Relaxed structures from a DFT study of O2 adsorbed on bare cubic TaN(100), distorted

They can include metastable forms and reference structures, such as a clean host or a free molecule. Learned potentials proposed many of the starting structures, and made any amorphous part.

A slab (48 N, 2 O and 48 Ta atoms, net moment 0.1 μB), relaxed in RPBE with the first 32 atoms held:
98
Lattice="12.5552 0 0 0 12.5552 0 0 0 22.2596" pbc="T T F"
N 0 0 5.059
N 3.139 0 5.059
N 6.277 0 5.059
N 9.416 0 5.059
Ta 1.569 1.569 5.059
Ta 4.708 1.569 5.059
Ta 7.846 1.569 5.059
Ta 10.986 1.569 5.059
N 0 3.139 5.059
N 3.139 3.139 5.059
N 6.277 3.139 5.059
N 9.416 3.139 5.059
Ta 1.569 4.708 5.059
Ta 4.708 4.708 5.059
Ta 7.846 4.708 5.059
Ta 10.986 4.708 5.059
N 0 6.277 5.059
N 3.139 6.277 5.059
N 6.277 6.277 5.059
N 9.416 6.277 5.059
Ta 1.569 7.846 5.059
Ta 4.708 7.846 5.059
Ta 7.846 7.846 5.059
Ta 10.986 7.846 5.059
N 0 9.416 5.059
N 3.139 9.416 5.059
N 6.277 9.416 5.059
N 9.416 9.416 5.059
Ta 1.569 10.986 5.059
Ta 4.708 10.986 5.059
Ta 7.846 10.986 5.059
Ta 10.986 10.986 5.059
N 4.774 1.398 7.183
N 11.041 1.415 7.196
N 1.494 1.766 7.209
N 7.848 1.753 7.224
Ta 3.286 3.108 7.226
Ta 6.111 3.16 7.218
N 1.588 4.503 7.172
N 7.858 4.538 7.208
N 10.959 4.913 7.184
Ta 6.387 6.23 7.22
Ta 0.182 6.272 7.242
Ta 2.988 6.253 7.225
N 4.707 7.66 7.173
N 11.025 7.66 7.202
N 7.765 8.024 7.215
Ta 6.083 9.431 7.242
Ta 12.421 9.393 7.24
N 1.57 10.81 7.207
N 7.818 10.79 7.216
N 11.03 11.129 7.192
N 4.727 11.183 7.188
Ta 0.171 12.552 7.244
Ta 3.045 0.013 7.277
Ta 6.459 0.004 7.252
Ta 9.559 3.145 7.293
Ta 12.364 3.174 7.258
N 4.679 4.822 7.268
Ta 9.287 6.301 7.293
N 1.565 7.982 7.251
Ta 3.252 9.399 7.276
Ta 9.53 9.405 7.271
Ta 9.341 12.549 7.263
Ta 7.983 1.437 9.349
Ta 1.655 1.484 9.321
Ta 4.599 1.524 9.298
Ta 10.884 1.485 9.332
Ta 10.91 4.689 9.31
Ta 1.558 4.791 9.265
Ta 7.926 4.791 9.316
Ta 7.954 7.773 9.32
Ta 10.909 7.816 9.308
Ta 4.66 7.944 9.276
Ta 10.861 11.044 9.33
Ta 1.691 11.095 9.337
Ta 4.641 11.069 9.314
Ta 7.949 11.053 9.34
N 6.234 3.165 9.421
N 12.54 3.113 9.526
N 3.132 3.18 9.527
N 3.144 6.304 9.505
N 6.275 6.278 9.508
N 12.542 6.309 9.517
N 6.265 9.439 9.514
N 12.541 9.398 9.456
N 6.298 0.006 9.581
N 3.103 9.427 9.603
N 0.017 12.547 9.571
N 9.384 3.124 9.685
N 9.386 9.401 9.7
N 9.453 6.261 9.86
N 3.163 0.017 9.964
Ta 4.727 4.704 9.98
Ta 1.548 7.859 10.011
N 9.433 12.532 10.018
O 4.759 4.681 11.715
O 1.51 7.841 11.745

A slab (48 N and 48 Ta atoms), relaxed in vdW-DF2 with the first 32 atoms held:
96
Lattice="12.7711 0 0 0 12.7711 0 0 0 22.6424" pbc="T T F"
N 0 0 5.146
N 3.193 0 5.146
N 6.385 0 5.146
N 9.578 0 5.146
Ta 1.596 1.596 5.146
Ta 4.789 1.596 5.146
Ta 7.981 1.596 5.146
Ta 11.175 1.596 5.146
N 0 3.193 5.146
N 3.193 3.193 5.146
N 6.385 3.193 5.146
N 9.578 3.193 5.146
Ta 1.596 4.789 5.146
Ta 4.789 4.789 5.146
Ta 7.981 4.789 5.146
Ta 11.175 4.789 5.146
N 0 6.385 5.146
N 3.193 6.385 5.146
N 6.385 6.385 5.146
N 9.578 6.385 5.146
Ta 1.596 7.981 5.146
Ta 4.789 7.981 5.146
Ta 7.981 7.981 5.146
Ta 11.175 7.981 5.146
N 0 9.578 5.146
N 3.193 9.578 5.146
N 6.385 9.578 5.146
N 9.578 9.578 5.146
Ta 1.596 11.175 5.146
Ta 4.789 11.175 5.146
Ta 7.981 11.175 5.146
Ta 11.175 11.175 5.146
Ta 6.46 0.126 7.332
N 11.226 1.427 7.331
N 1.545 1.765 7.331
Ta 6.313 3.067 7.332
N 1.534 4.582 7.323
N 11.237 4.995 7.324
Ta 6.458 6.515 7.333
N 11.226 7.812 7.33
N 1.545 8.151 7.33
Ta 6.314 9.448 7.332
N 1.534 10.969 7.324
N 11.237 11.382 7.323
N 4.702 1.435 7.385
N 8.069 1.758 7.387
Ta 9.76 3.223 7.407
Ta 12.529 3.206 7.378
N 7.929 4.689 7.356
N 4.84 4.889 7.353
Ta 0.242 6.372 7.378
Ta 3.009 6.356 7.407
N 4.698 7.821 7.384
N 8.073 8.143 7.386
Ta 9.762 9.609 7.407
Ta 12.529 9.592 7.377
N 7.93 11.074 7.353
N 4.843 11.274 7.355
Ta 3.011 12.74 7.406
Ta 0.242 12.758 7.378
Ta 9.528 0.017 7.509
Ta 3.243 3.177 7.509
Ta 9.529 6.4 7.51
Ta 3.242 9.564 7.509
Ta 4.645 4.632 9.542
Ta 1.746 4.662 9.546
Ta 8.125 4.947 9.543
Ta 11.024 4.919 9.546
Ta 11.031 7.882 9.55
Ta 1.74 8.081 9.55
Ta 1.746 11.044 9.547
Ta 4.645 11.018 9.543
Ta 8.125 11.332 9.542
Ta 11.023 11.303 9.546
N 0.009 0.005 9.591
N 6.419 0.004 9.602
Ta 8.129 1.46 9.575
Ta 11.03 1.495 9.55
Ta 1.741 1.697 9.55
Ta 4.643 1.732 9.574
N 6.352 3.19 9.601
N 12.76 3.188 9.591
N 0.01 6.39 9.593
N 6.418 6.389 9.602
Ta 8.128 7.845 9.575
Ta 4.644 8.12 9.574
N 6.354 9.578 9.601
N 12.76 9.574 9.591
N 9.542 3.21 9.791
N 3.229 6.37 9.79
N 9.542 9.595 9.791
N 3.228 12.754 9.79
N 9.597 0.008 10.295
N 3.173 3.185 10.292
N 9.597 6.395 10.297
N 3.174 9.568 10.295
